Relaxed point defects in Pm2O3 (C2/m)

Each is one defect in a periodic cell, named by the atoms that it adds and removes. Nearby atoms may have rearranged, and its site needn't be the most stable one. Unless it was free, the lattice is the bulk crystal's, which may come from another functional.

One interstitial H atom (HO18Pm12, net moment 1 μB), relaxed in r2SCAN with the lattice free:
31
Lattice="-0.0168 -7.3857 -0.0128 -7.1154 1.8295 0.0559 15.8423 0.022 -8.9281" pbc="T T T"
O 8.821 -5.511 -8.843
O 13.27 -5.585 -8.728
O 13.375 -1.794 -8.745
Pm 11.159 -5.613 -7.794
Pm 11.273 -1.778 -7.748
Pm 8.011 -3.682 -7.438
Pm 7.812 0.015 -6.985
O 10.222 -3.601 -6.366
O 10.089 -0.046 -6.366
O 7.842 -5.339 -5.879
H 3.939 -2.109 -5.913
O 7.79 -2.021 -5.898
O 5.488 0.037 -5.759
O 5.02 -3.584 -5.573
Pm 2.707 -3.77 -4.459
Pm 2.596 0.04 -4.476
Pm 6.102 -5.503 -4.398
Pm 6.046 -1.784 -4.362
O 3.607 -1.797 -3.479
O 3.193 -5.575 -3.12
O 0.941 -3.525 -2.99
O 0.879 -0.154 -2.975
O -1.364 -5.478 -2.568
O -1.503 -1.922 -2.566
Pm 0.902 -5.525 -1.854
Pm 0.564 -1.862 -1.494
Pm -2.526 -0.006 -1.309
Pm -2.503 -3.715 -1.202
O -4.571 -0.037 -0.292
O -4.587 -3.696 -0.151
O -0.012 -3.738 -0.024
